Relaxed structures from a DFT study of Zn on Ge's site in GeO2 (P42/mnm)

They can include metastable forms and reference structures, such as a clean host or a free molecule. Learned potentials proposed many of the starting structures, and made any amorphous part.

A periodic cell (Ge47O96Zn, charge -2), relaxed in DD-r2SCAN (24.9% exact exchange):
144
Lattice="0 8.7384 8.5328 8.7384 0 -8.5328 0 8.7384 -8.5328" pbc="T T T"
O 7.387 7.388 -14.215
O 7.894 5.224 -12.802
O 5.223 7.895 -12.802
O 7.89 9.587 -12.784
Ge 6.557 10.92 -12.797
Ge 8.73 4.371 -11.378
O 7.4 7.401 -11.375
Ge 4.37 8.731 -11.378
O 5.708 10.071 -11.375
O 7.406 11.769 -11.375
O 7.886 5.226 -9.952
Ge 6.553 6.554 -9.956
O 5.226 7.887 -9.952
O 3.54 9.587 -9.962
O 7.89 9.587 -9.953
Ge 6.551 10.925 -9.954
O 5.223 12.254 -9.964
O 7.89 13.936 -9.962
O 7.399 3.038 -8.532
Ge 4.369 4.369 -8.532
Ge 8.731 4.357 -8.532
O 5.707 5.708 -8.532
O 3.037 7.4 -8.532
O 7.404 7.404 -8.532
Ge 4.356 8.732 -8.532
O 5.707 10.071 -8.532
O 7.406 11.769 -8.532
Ge 6.581 2.157 -7.097
O 5.219 3.519 -7.11
O 3.518 5.22 -7.11
O 7.886 5.226 -7.112
Ge 2.157 6.581 -7.096
Ge 6.553 6.554 -7.108
O 5.226 7.887 -7.112
O 3.54 9.587 -7.102
O 7.89 9.587 -7.112
Ge 2.187 10.926 -7.124
Ge 6.551 10.925 -7.11
O 5.223 12.254 -7.1
O 7.89 13.936 -7.102
Ge 6.55 15.289 -7.124
O 7.844 0.894 -6.988
O 0.893 7.845 -6.988
O 5.662 1.363 -5.665
O 3.031 3.032 -5.682
O 7.375 3.076 -5.665
Ge 4.369 4.369 -5.691
Ge 8.73 4.371 -5.686
O 1.363 5.663 -5.665
O 5.706 5.707 -5.682
O 3.076 7.375 -5.665
O 7.4 7.401 -5.689
Ge 0 8.739 -5.716
Ge 4.37 8.731 -5.686
O 1.35 10.089 -5.682
O 5.708 10.071 -5.69
O 3.038 11.777 -5.693
O 7.406 11.769 -5.69
Ge 4.369 13.108 -5.688
O 5.7 14.439 -5.693
Ge 2.183 2.183 -4.256
O 5.215 3.523 -4.26
O 3.523 5.216 -4.26
O 7.894 5.224 -4.262
Ge 2.181 6.557 -4.264
Ge 6.555 6.555 -4.256
O 0.848 7.89 -4.252
O 5.223 7.895 -4.262
O 3.514 9.583 -4.269
O 7.89 9.587 -4.28
Ge 2.183 10.922 -4.276
Ge 6.557 10.92 -4.267
O 0.844 12.253 -4.269
O 5.215 12.261 -4.271
O 3.523 13.954 -4.271
Ge 6.555 15.294 -4.276
O 5.662 10.102 -2.866
O 7.375 11.814 -2.866
O 1.363 14.401 -2.866
O 3.076 16.114 -2.866
O 3.038 3.038 -2.839
Ge 4.369 4.369 -2.844
O 1.332 5.708 -2.842
O 5.7 5.7 -2.839
O 3.03 7.406 -2.842
O 7.387 7.388 -2.849
Ge 0 8.739 -2.85
Ge 4.367 8.746 -2.845
O 1.337 10.076 -2.842
O 3.031 11.77 -2.849
Ge 0.007 13.106 -2.845
Ge 4.369 13.108 -2.84
O 5.706 14.445 -2.849
O 7.844 9.632 -1.543
O 0.893 16.583 -1.543
Ge 2.187 2.188 -1.408
O 0.848 3.541 -1.43
O 3.515 5.223 -1.431
Ge 2.186 6.552 -1.421
Ge 6.55 6.551 -1.408
O 0.848 7.891 -1.42
O 5.197 7.89 -1.43
O 3.512 9.59 -1.419
Ge 2.185 10.924 -1.423
Ge 6.581 10.896 -1.435
O 0.851 12.251 -1.419
O 5.219 12.257 -1.421
O 3.518 13.958 -1.421
Ge 2.157 15.32 -1.435
Zn 0 0 0.001
O 1.412 1.412 0.001
O 3.074 3.075 0.001
Ge 4.369 4.369 0.001
O 1.332 5.708 0.001
O 5.663 5.664 0.001
O 7.326 7.327 0.001
O 3.03 7.406 0.001
Ge 0 8.739 0.001
Ge 4.381 8.745 0.001
O 1.334 10.073 0.001
O 5.701 10.078 0.001
O 3.031 11.77 0.001
Ge 0.007 13.12 0.001
O 1.339 14.44 0.001
O 0.848 3.541 1.431
O 3.515 5.223 1.432
Ge 2.186 6.552 1.423
O 0.848 7.891 1.421
O 5.197 7.89 1.431
O 3.512 9.59 1.421
Ge 2.185 10.924 1.425
O 0.851 12.251 1.421
O 1.332 5.708 2.843
O 3.03 7.406 2.843
Ge 4.367 8.746 2.846
O 1.337 10.076 2.843
Ge 0.007 13.106 2.847
Ge 0 8.739 2.851
Ge 2.181 6.557 4.265
O 0.848 7.89 4.253
O 3.514 9.583 4.271
O 0.844 12.253 4.271
Ge 0 8.739 5.718
O 1.35 10.089 5.684

A periodic cell (Ge47O96Zn, charge -1, net moment 1 μB), relaxed in r2SCAN:
144
Lattice="0 8.8232 8.6103 8.8232 0 -8.6103 0 8.8232 -8.6103" pbc="T T T"
O 7.463 7.464 -14.348
O 7.968 5.268 -12.915
O 5.266 7.969 -12.915
O 7.968 9.678 -12.908
Ge 6.619 11.028 -12.913
Ge 8.821 4.416 -11.479
O 7.471 7.472 -11.48
Ge 4.415 8.822 -11.479
O 5.767 10.169 -11.481
O 7.477 11.879 -11.481
O 3.574 9.681 -10.05
O 5.272 12.374 -10.055
O 7.965 14.072 -10.05
O 7.963 5.272 -10.043
Ge 6.616 6.617 -10.045
O 5.271 7.964 -10.043
O 7.967 9.679 -10.043
Ge 6.614 11.032 -10.044
O 7.472 3.062 -8.609
Ge 4.411 4.412 -8.609
Ge 8.821 4.407 -8.609
O 5.761 5.762 -8.609
O 3.061 7.474 -8.609
O 7.473 7.474 -8.609
Ge 4.406 8.822 -8.609
O 5.765 10.171 -8.609
O 7.475 11.881 -8.609
Ge 6.628 2.196 -7.171
O 5.268 3.555 -7.174
O 3.554 5.269 -7.174
O 7.963 5.272 -7.175
Ge 2.194 6.629 -7.171
Ge 6.616 6.617 -7.173
O 5.271 7.964 -7.175
O 3.574 9.681 -7.167
O 7.967 9.679 -7.175
Ge 2.213 11.037 -7.189
Ge 6.614 11.032 -7.174
O 5.272 12.374 -7.163
O 7.965 14.072 -7.167
Ge 6.609 15.433 -7.189
O 7.942 0.88 -7.1
O 0.88 7.943 -7.1
O 5.744 1.362 -5.73
O 3.06 3.061 -5.735
O 7.461 3.08 -5.73
Ge 4.411 4.412 -5.74
Ge 8.821 4.416 -5.739
O 1.361 5.744 -5.73
O 5.762 5.763 -5.735
O 3.079 7.462 -5.73
O 7.471 7.472 -5.738
Ge 0 8.823 -5.747
Ge 4.415 8.822 -5.739
O 1.359 10.183 -5.738
O 5.767 10.169 -5.737
O 3.064 11.888 -5.741
O 7.477 11.879 -5.737
Ge 4.411 13.235 -5.739
O 5.758 14.582 -5.741
O 3.555 0.855 -4.303
Ge 2.204 2.205 -4.296
O 0.854 3.556 -4.303
O 5.266 3.556 -4.303
O 3.556 5.267 -4.303
O 7.968 5.267 -4.303
Ge 2.204 6.619 -4.303
Ge 6.618 6.619 -4.296
O 0.854 7.968 -4.297
O 5.267 7.969 -4.303
O 3.555 9.678 -4.305
O 7.967 9.679 -4.311
Ge 2.204 11.028 -4.312
Ge 6.618 11.028 -4.305
O 0.854 12.38 -4.305
O 5.266 12.38 -4.305
O 3.555 14.091 -4.304
Ge 6.618 15.442 -4.312
O 3.064 3.065 -2.866
Ge 4.411 4.412 -2.868
O 1.345 5.768 -2.87
O 5.758 5.759 -2.866
O 3.055 7.478 -2.87
O 7.463 7.464 -2.87
Ge -0.001 8.823 -2.869
Ge 4.407 8.825 -2.869
Ge 8.822 8.824 -2.861
O 1.35 10.175 -2.869
O 5.743 10.185 -2.878
O 3.06 11.884 -2.872
O 7.461 11.903 -2.878
Ge 0.001 13.231 -2.869
Ge 4.411 13.235 -2.868
O 1.361 14.568 -2.877
O 5.762 14.586 -2.872
O 3.078 16.286 -2.877
O 7.942 9.704 -1.508
O 0.879 16.766 -1.507
Ge 2.213 2.214 -1.419
O 0.856 3.575 -1.44
O 3.55 5.273 -1.445
Ge 2.208 6.615 -1.434
Ge 6.609 6.61 -1.419
O 0.855 7.968 -1.433
O 5.248 7.966 -1.44
O 3.551 9.683 -1.433
Ge 2.205 11.03 -1.435
Ge 6.628 11.018 -1.437
O 0.859 12.375 -1.433
O 5.268 12.378 -1.433
O 3.554 14.092 -1.433
Ge 2.194 15.452 -1.437
Zn -0.001 0 0.001
O 1.42 1.422 0.001
O 3.101 3.103 0.001
Ge 4.411 4.412 0.001
O 5.72 5.721 0.001
O 1.347 5.766 0.001
O 7.401 7.402 0.001
O 3.057 7.476 0.001
Ge -0.001 8.824 0.001
Ge 4.416 8.825 0.001
O 1.349 10.174 0.001
O 5.761 10.174 0.001
O 3.06 11.885 0.001
Ge 0.001 13.24 0.001
O 1.349 14.585 0.001
O 0.857 3.575 1.443
O 3.55 5.273 1.448
Ge 2.208 6.615 1.437
O 0.855 7.968 1.436
O 5.248 7.966 1.443
O 3.551 9.683 1.435
Ge 2.205 11.03 1.438
O 0.859 12.375 1.435
O 1.345 5.768 2.873
O 3.055 7.478 2.873
Ge -0.001 8.824 2.872
Ge 4.407 8.825 2.871
O 1.351 10.175 2.872
Ge 0.001 13.231 2.872
Ge 2.203 6.62 4.306
O 0.854 7.969 4.3
O 1.359 10.183 5.74

A periodic cell (Ge47O96Zn, charge -2), relaxed in r2SCAN:
144
Lattice="0 8.8232 8.6103 8.8232 0 -8.6103 0 8.8232 -8.6103" pbc="T T T"
O 7.458 7.458 -14.346
O 7.972 5.273 -12.918
O 5.273 7.973 -12.918
O 7.968 9.678 -12.902
Ge 6.62 11.026 -12.912
Ge 8.815 4.413 -11.481
O 7.471 7.471 -11.479
Ge 4.412 8.815 -11.481
O 5.764 10.17 -11.478
O 7.477 11.882 -11.478
O 3.575 9.678 -10.053
O 5.272 12.374 -10.055
O 7.968 14.071 -10.053
O 7.964 5.275 -10.043
Ge 6.617 6.617 -10.047
O 5.275 7.964 -10.043
O 7.968 9.678 -10.043
Ge 6.614 11.032 -10.044
O 7.47 3.064 -8.61
Ge 4.411 4.412 -8.61
Ge 8.815 4.399 -8.61
O 5.764 5.765 -8.61
O 3.063 7.471 -8.61
O 7.474 7.475 -8.61
Ge 4.398 8.815 -8.61
O 5.764 10.17 -8.61
O 7.476 11.882 -8.61
Ge 6.649 2.175 -7.161
O 5.269 3.554 -7.175
O 3.553 5.27 -7.175
O 7.964 5.275 -7.177
Ge 2.174 6.649 -7.161
Ge 6.617 6.617 -7.173
O 5.275 7.964 -7.177
O 3.575 9.678 -7.167
O 7.968 9.678 -7.176
Ge 2.209 11.033 -7.189
Ge 6.614 11.032 -7.175
O 5.272 12.374 -7.164
O 7.968 14.071 -7.167
Ge 6.613 15.437 -7.189
O 7.925 0.898 -7.06
O 0.897 7.926 -7.06
Ge 0 8.823 -5.769
O 5.719 1.378 -5.717
O 3.059 3.06 -5.734
O 7.445 3.104 -5.717
Ge 4.411 4.412 -5.744
Ge 8.815 4.413 -5.738
O 1.377 5.72 -5.717
O 5.763 5.764 -5.734
O 3.103 7.446 -5.717
O 7.471 7.471 -5.74
Ge 4.412 8.815 -5.738
O 1.365 10.188 -5.736
O 5.764 10.17 -5.741
O 3.066 11.89 -5.745
O 7.477 11.882 -5.741
Ge 4.411 13.235 -5.739
O 5.757 14.58 -5.745
Ge 2.204 2.205 -4.294
O 5.264 3.559 -4.299
O 3.558 5.265 -4.299
O 7.972 5.273 -4.301
Ge 2.202 6.621 -4.302
Ge 6.618 6.619 -4.294
O 0.855 7.968 -4.291
O 5.273 7.973 -4.301
O 3.55 9.674 -4.308
O 7.968 9.678 -4.317
Ge 2.204 11.028 -4.315
Ge 6.62 11.026 -4.307
O 0.85 12.373 -4.308
O 5.264 12.382 -4.31
O 3.558 14.088 -4.31
Ge 6.618 15.442 -4.315
O 3.066 3.066 -2.864
Ge 4.411 4.412 -2.87
O 1.346 5.765 -2.868
O 5.757 5.757 -2.864
O 3.058 7.477 -2.868
O 7.458 7.458 -2.873
Ge 0 8.823 -2.876
Ge 4.41 8.832 -2.871
O 1.352 10.175 -2.869
O 5.719 10.201 -2.892
O 3.059 11.883 -2.875
O 7.445 11.927 -2.892
Ge 0.008 13.234 -2.871
Ge 4.411 13.235 -2.865
O 1.377 14.543 -2.892
O 5.763 14.587 -2.875
O 3.103 16.269 -2.892
O 7.925 9.721 -1.549
O 0.897 16.749 -1.549
Ge 2.209 2.21 -1.419
O 0.854 3.576 -1.442
O 3.55 5.273 -1.445
Ge 2.208 6.615 -1.434
Ge 6.613 6.614 -1.419
O 0.855 7.968 -1.433
O 5.247 7.969 -1.442
O 3.548 9.682 -1.432
Ge 2.206 11.03 -1.436
Ge 6.649 10.998 -1.448
O 0.859 12.371 -1.432
O 5.269 12.377 -1.434
O 3.553 14.093 -1.434
Ge 2.174 15.472 -1.448
Zn 0 0 0.001
O 1.423 1.424 0.001
O 3.103 3.104 0.001
Ge 4.411 4.412 0.001
O 5.719 5.72 0.001
O 1.347 5.764 0.001
O 7.399 7.4 0.001
O 3.059 7.476 0.001
Ge 0 8.823 0.001
Ge 4.424 8.831 0.001
O 1.348 10.172 0.001
O 5.759 10.176 0.001
O 3.058 11.882 0.001
Ge 0.008 13.248 0.001
O 1.352 14.583 0.001
O 0.854 3.576 1.444
O 3.55 5.273 1.446
Ge 2.208 6.615 1.435
O 0.855 7.968 1.434
O 5.247 7.969 1.444
O 3.548 9.682 1.434
Ge 2.206 11.03 1.438
O 0.859 12.371 1.434
O 1.346 5.765 2.869
O 3.058 7.477 2.869
Ge 0 8.823 2.877
Ge 4.41 8.832 2.872
O 1.352 10.175 2.87
Ge 0.008 13.234 2.872
Ge 2.202 6.621 4.303
O 0.855 7.968 4.293
O 3.55 9.674 4.309
O 0.85 12.373 4.309
O 1.365 10.188 5.737
Ge 0 8.823 5.77

A periodic cell (Ge47O96Zn, net moment 2 μB), relaxed in HSEsol:
144
Lattice="0 8.7437 8.5478 8.7437 0 -8.5478 0 8.7437 -8.5478" pbc="T T T"
O 7.398 7.428 -14.252
O 7.894 5.223 -12.818
O 5.23 7.907 -12.83
O 7.91 9.574 -12.807
Ge 6.569 10.912 -12.816
O 7.404 7.402 -11.393
Ge 4.373 8.736 -11.4
Ge 8.742 8.744 -11.372
O 5.716 10.073 -11.398
O 7.414 11.769 -11.4
O 7.882 5.215 -9.968
Ge 6.551 6.559 -9.972
O 5.222 7.891 -9.971
O 3.531 9.587 -9.981
O 7.895 9.59 -9.962
Ge 6.558 10.929 -9.969
O 5.233 12.261 -9.978
O 7.899 13.963 -9.979
O 7.396 3.023 -8.547
Ge 4.327 4.415 -8.547
O 5.696 5.709 -8.547
O 3.024 7.408 -8.547
O 7.405 7.4 -8.547
Zn 0.132 8.622 -8.547
Ge 4.36 8.737 -8.547
O 5.708 10.078 -8.547
O 3.076 11.808 -8.547
O 7.41 11.78 -8.547
Ge 4.378 13.115 -8.547
O 5.688 14.423 -8.547
Ge 6.478 2.256 -7.116
O 5.19 3.548 -7.129
O 3.511 5.231 -7.111
O 7.882 5.215 -7.126
Ge 2.174 6.567 -7.101
Ge 6.551 6.559 -7.122
O 5.222 7.891 -7.124
O 3.531 9.587 -7.113
O 7.895 9.59 -7.132
Ge 2.199 10.934 -7.142
Ge 6.558 10.929 -7.125
O 5.233 12.261 -7.116
O 7.899 13.963 -7.115
Ge 6.554 15.297 -7.138
O 7.879 0.923 -7.006
O 0.899 7.842 -6.974
O 5.689 1.352 -5.699
O 3.032 3.039 -5.692
O 7.403 3.032 -5.706
Ge 4.358 4.383 -5.681
O 1.365 5.666 -5.664
O 5.702 5.709 -5.693
O 3.076 7.376 -5.666
O 7.404 7.402 -5.702
Ge 4.373 8.736 -5.695
Ge 8.742 8.744 -5.722
O 1.314 10.089 -5.706
O 5.716 10.073 -5.696
O 3.034 11.771 -5.703
O 7.414 11.769 -5.694
Ge 4.386 13.103 -5.706
O 5.716 14.455 -5.702
Ge 0.067 8.673 -5.637
Ge 2.179 2.188 -4.267
O 5.23 3.518 -4.275
O 3.533 5.21 -4.251
O 7.894 5.223 -4.277
Ge 2.205 6.539 -4.259
Ge 6.554 6.563 -4.269
O 5.23 7.907 -4.264
O 3.512 9.59 -4.275
O 7.91 9.574 -4.287
Ge 2.179 10.932 -4.279
Ge 6.569 10.912 -4.278
O 0.837 12.256 -4.284
O 5.23 12.262 -4.272
O 3.533 13.954 -4.295
Ge 2.205 15.283 -4.288
Ge 6.554 15.307 -4.277
O 0.871 7.872 -4.214
O 3.032 11.783 -2.855
Ge 0.004 13.114 -2.853
Ge 4.358 13.126 -2.866
O 1.365 14.41 -2.882
O 5.702 14.453 -2.853
O 3.076 16.12 -2.88
O 3.034 3.028 -2.844
Ge 0.006 4.382 -2.844
Ge 4.386 4.36 -2.841
O 1.344 5.701 -2.838
O 5.716 5.712 -2.845
O 3.041 7.401 -2.838
O 7.398 7.428 -2.843
Ge 4.359 8.743 -2.847
O 1.339 10.083 -2.845
O 5.689 10.096 -2.847
O 7.402 11.776 -2.84
O 0.899 16.586 -1.572
O 7.878 9.667 -1.54
Ge 2.199 2.19 -1.404
O 0.845 3.533 -1.425
O 3.53 5.22 -1.43
Ge 2.193 6.548 -1.421
Ge 6.554 6.553 -1.409
O 0.852 7.89 -1.415
O 5.209 7.9 -1.428
O 3.526 9.605 -1.417
Ge 2.181 10.936 -1.424
Ge 6.478 10.999 -1.43
O 0.849 12.267 -1.424
O 5.19 12.292 -1.417
O 3.511 13.975 -1.436
Ge 2.174 15.311 -1.446
O 1.381 1.41 0.001
Ge 0.005 4.372 0.001
O 1.339 5.707 0.001
O 3.035 7.402 0.001
O 7.331 7.395 0.001
Ge 0.004 8.738 0.001
Ge 4.365 8.731 0.001
O 1.34 10.082 0.001
O 5.737 10.067 0.001
O 3.03 11.791 0.001
Ge 0.005 13.127 0.001
O 1.335 14.461 0.001
O 0.845 3.533 1.427
O 3.53 5.22 1.431
Ge 2.193 6.548 1.422
O 0.852 7.89 1.416
O 5.209 7.9 1.43
O 3.526 9.605 1.419
Ge 2.181 10.936 1.426
O 0.849 12.267 1.425
Ge 0.006 4.382 2.845
O 1.344 5.701 2.839
O 3.041 7.401 2.839
Ge 4.359 8.743 2.848
O 1.339 10.082 2.846
Ge 0.005 13.114 2.855
O 0.871 7.872 4.215
O 3.512 9.59 4.276
O 0.837 12.256 4.285
Ge 0.067 8.673 5.638
O 1.315 10.089 5.708

A periodic cell (Ge47O96Zn, charge -1, net moment 1 μB), relaxed in HSEsol:
144
Lattice="0 8.7437 8.5478 8.7437 0 -8.5478 0 8.7437 -8.5478" pbc="T T T"
O 7.397 7.398 -14.244
O 7.895 5.221 -12.822
O 5.22 7.896 -12.822
O 7.895 9.592 -12.815
Ge 6.559 10.928 -12.821
Ge 8.741 4.376 -11.396
O 7.405 7.406 -11.396
Ge 4.375 8.742 -11.396
O 5.714 10.076 -11.398
O 7.411 11.773 -11.398
O 7.89 5.225 -9.97
Ge 6.557 6.558 -9.972
O 5.224 7.891 -9.97
O 3.542 9.596 -9.978
O 7.895 9.592 -9.971
Ge 6.555 10.932 -9.972
O 5.225 12.262 -9.982
O 7.891 13.945 -9.978
O 7.405 3.036 -8.547
Ge 4.371 4.372 -8.546
O 5.708 5.709 -8.546
O 3.035 7.406 -8.546
O 7.406 7.407 -8.546
Ge 4.366 8.744 -8.546
O 5.713 10.078 -8.546
O 7.409 11.774 -8.546
O 7.872 0.871 -7.054
Ge 6.565 2.178 -7.12
O 5.221 3.523 -7.122
O 3.522 5.222 -7.122
O 7.89 5.225 -7.123
Ge 2.177 6.567 -7.119
Ge 6.557 6.558 -7.12
O 0.87 7.873 -7.054
O 5.224 7.891 -7.123
O 3.542 9.595 -7.115
O 7.895 9.592 -7.122
Ge 2.193 10.938 -7.136
Ge 6.555 10.932 -7.121
O 5.225 12.262 -7.111
O 7.891 13.945 -7.115
Ge 6.549 15.294 -7.136
O 5.693 1.347 -5.69
O 3.033 3.035 -5.694
O 7.396 3.051 -5.69
Ge 4.371 4.372 -5.697
Ge 8.741 4.376 -5.697
O 1.347 5.693 -5.69
O 5.709 5.71 -5.694
O 3.05 7.397 -5.69
O 7.405 7.406 -5.697
Ge 0 8.744 -5.704
Ge 4.375 8.742 -5.697
O 1.345 10.09 -5.696
O 5.714 10.076 -5.695
O 3.037 11.782 -5.699
O 7.411 11.773 -5.695
Ge 4.371 13.116 -5.698
O 5.705 14.45 -5.699
O 3.522 0.849 -4.271
Ge 2.184 2.185 -4.265
O 0.848 3.523 -4.271
O 5.22 3.523 -4.272
O 3.523 5.221 -4.272
O 7.895 5.221 -4.271
Ge 2.184 6.56 -4.273
Ge 6.558 6.559 -4.265
O 0.848 7.896 -4.267
O 5.22 7.896 -4.271
O 3.522 9.592 -4.274
O 7.895 9.592 -4.278
Ge 2.184 10.929 -4.28
Ge 6.558 10.928 -4.272
O 0.848 12.267 -4.274
O 5.22 12.267 -4.273
O 3.522 13.965 -4.273
Ge 6.558 15.303 -4.28
O 1.332 5.715 -2.85
O 3.028 7.412 -2.85
O 5.692 10.091 -2.855
O 3.033 11.778 -2.851
O 7.396 11.795 -2.855
O 1.346 14.437 -2.855
O 5.709 14.453 -2.851
O 3.05 16.141 -2.855
O 3.037 3.038 -2.846
Ge 4.371 4.372 -2.847
O 5.705 5.706 -2.846
O 7.397 7.398 -2.849
Ge -0.001 8.744 -2.849
Ge 4.368 8.746 -2.848
Ge 8.743 8.744 -2.841
O 1.337 10.082 -2.849
Ge 0.001 13.112 -2.848
Ge 4.371 13.116 -2.848
O 7.872 9.615 -1.491
O 0.87 16.617 -1.491
Ge 2.193 2.194 -1.409
O 0.851 3.543 -1.43
O 3.517 5.226 -1.434
Ge 2.188 6.556 -1.424
Ge 6.549 6.55 -1.409
O 0.848 7.896 -1.423
O 5.2 7.893 -1.43
O 3.518 9.597 -1.422
Ge 2.186 10.93 -1.425
Ge 6.566 10.921 -1.426
O 0.852 12.263 -1.422
O 5.221 12.266 -1.423
O 3.522 13.965 -1.423
Ge 2.177 15.31 -1.425
Zn -0.001 0 0.001
O 1.409 1.41 0.001
O 3.074 3.075 0.001
Ge -0.001 4.367 0.001
Ge 4.371 4.372 0.001
O 1.334 5.714 0.001
O 5.668 5.669 0.001
O 7.333 7.335 0.001
O 3.029 7.41 0.001
Ge -0.001 8.744 0.001
Ge 4.376 8.744 0.001
O 1.336 10.081 0.001
O 5.707 10.082 0.001
O 3.034 11.779 0.001
Ge -0.001 13.121 0.001
O 1.337 14.452 0.001
O 0.851 3.543 1.432
O 3.517 5.226 1.437
Ge 2.188 6.556 1.427
O 0.848 7.896 1.426
O 5.2 7.892 1.432
O 3.518 9.597 1.425
Ge 2.186 10.93 1.427
O 0.852 12.263 1.425
O 1.332 5.715 2.853
O 3.028 7.412 2.853
Ge -0.001 8.744 2.851
Ge 4.368 8.746 2.851
O 1.337 10.082 2.851
Ge 0.001 13.112 2.851
Ge 2.184 6.56 4.276
O 0.847 7.896 4.27
O 1.345 10.09 5.699

A periodic cell (Ge47O96Zn, charge -2), relaxed in HSEsol:
144
Lattice="0 8.7437 8.5478 8.7437 0 -8.5478 0 8.7437 -8.5478" pbc="T T T"
O 7.392 7.392 -14.241
O 7.9 5.227 -12.825
O 5.226 7.9 -12.825
O 7.895 9.592 -12.808
Ge 6.561 10.927 -12.819
Ge 8.736 4.374 -11.398
O 7.404 7.405 -11.395
Ge 4.373 8.736 -11.398
O 5.712 10.077 -11.395
O 7.41 11.775 -11.395
O 7.892 5.229 -9.97
Ge 6.557 6.558 -9.974
O 5.229 7.892 -9.97
O 3.543 9.592 -9.98
O 7.895 9.592 -9.97
Ge 6.555 10.932 -9.971
O 5.226 12.262 -9.981
O 7.895 13.944 -9.98
O 7.402 3.04 -8.547
Ge 4.371 4.372 -8.547
Ge 8.736 4.359 -8.547
O 5.711 5.712 -8.547
O 3.039 7.402 -8.547
O 7.408 7.408 -8.547
Ge 4.359 8.737 -8.547
O 5.711 10.077 -8.547
O 7.41 11.776 -8.547
Ge 6.585 2.158 -7.109
O 5.222 3.521 -7.123
O 3.521 5.223 -7.123
O 7.892 5.229 -7.124
Ge 2.158 6.586 -7.109
Ge 6.557 6.558 -7.121
O 5.229 7.892 -7.125
O 3.543 9.592 -7.115
O 7.895 9.592 -7.124
Ge 2.188 10.933 -7.137
Ge 6.555 10.932 -7.123
O 5.226 12.262 -7.113
O 7.895 13.944 -7.115
Ge 6.554 15.299 -7.137
O 7.851 0.892 -7.005
O 0.892 7.852 -7.005
O 5.665 1.365 -5.676
O 3.033 3.033 -5.692
O 7.378 3.078 -5.676
Ge 4.371 4.372 -5.701
Ge 8.736 4.374 -5.696
O 1.365 5.666 -5.676
O 5.71 5.711 -5.692
O 3.078 7.379 -5.676
O 7.404 7.405 -5.699
Ge 0 8.744 -5.727
Ge 4.373 8.736 -5.696
O 1.351 10.096 -5.693
O 5.712 10.077 -5.7
O 3.039 11.783 -5.703
O 7.41 11.775 -5.7
Ge 4.371 13.116 -5.698
O 5.704 14.448 -5.703
Ge 2.184 2.185 -4.263
O 5.218 3.526 -4.268
O 3.525 5.218 -4.268
O 7.9 5.227 -4.27
Ge 2.182 6.561 -4.272
Ge 6.559 6.559 -4.263
O 0.848 7.895 -4.26
O 5.226 7.9 -4.27
O 3.517 9.588 -4.277
O 7.895 9.592 -4.286
Ge 2.184 10.928 -4.283
Ge 6.561 10.927 -4.275
O 0.843 12.261 -4.277
O 5.218 12.269 -4.279
O 3.525 13.962 -4.279
Ge 6.559 15.303 -4.283
O 7.392 7.392 -2.853
Ge 0 8.744 -2.855
Ge 4.37 8.752 -2.85
O 5.665 10.109 -2.871
O 3.033 11.777 -2.854
O 7.378 11.822 -2.871
Ge 0.007 13.114 -2.85
O 1.365 14.41 -2.871
O 5.71 14.455 -2.854
O 3.078 16.122 -2.871
O 3.039 3.04 -2.843
Ge 4.371 4.372 -2.849
O 1.333 5.712 -2.847
O 5.704 5.704 -2.843
O 3.031 7.411 -2.847
O 1.338 10.083 -2.848
Ge 4.371 13.116 -2.845
O 7.851 9.636 -1.541
O 0.892 16.595 -1.541
Ge 2.188 2.189 -1.41
O 0.848 3.543 -1.432
O 3.517 5.226 -1.434
Ge 2.188 6.556 -1.424
Ge 6.554 6.555 -1.41
O 0.848 7.896 -1.423
O 5.2 7.896 -1.432
O 3.514 9.595 -1.422
Ge 2.186 10.93 -1.426
Ge 6.585 10.902 -1.437
O 0.851 12.258 -1.422
O 5.222 12.265 -1.424
O 3.521 13.966 -1.424
Ge 2.158 15.33 -1.437
Zn 0 0 0.001
O 1.41 1.411 0.001
O 3.075 3.075 0.001
Ge 4.371 4.372 0.001
O 1.333 5.712 0.001
O 5.668 5.669 0.001
O 7.332 7.333 0.001
O 3.031 7.41 0.001
Ge 0 8.744 0.001
Ge 4.384 8.751 0.001
O 1.335 10.079 0.001
O 5.704 10.085 0.001
O 3.032 11.776 0.001
Ge 0.007 13.128 0.001
O 1.341 14.448 0.001
O 0.848 3.543 1.433
O 3.517 5.226 1.435
Ge 2.188 6.556 1.425
O 0.848 7.896 1.424
O 5.2 7.896 1.433
O 3.514 9.595 1.423
Ge 2.186 10.93 1.427
O 0.851 12.258 1.423
O 1.333 5.712 2.848
O 3.031 7.411 2.848
O 1.338 10.083 2.849
Ge 0 8.744 2.856
Ge 4.37 8.752 2.851
Ge 0.007 13.114 2.851
Ge 2.182 6.561 4.273
O 0.848 7.895 4.262
O 3.517 9.588 4.278
O 0.843 12.261 4.278
Ge 0 8.744 5.728
O 1.351 10.096 5.695
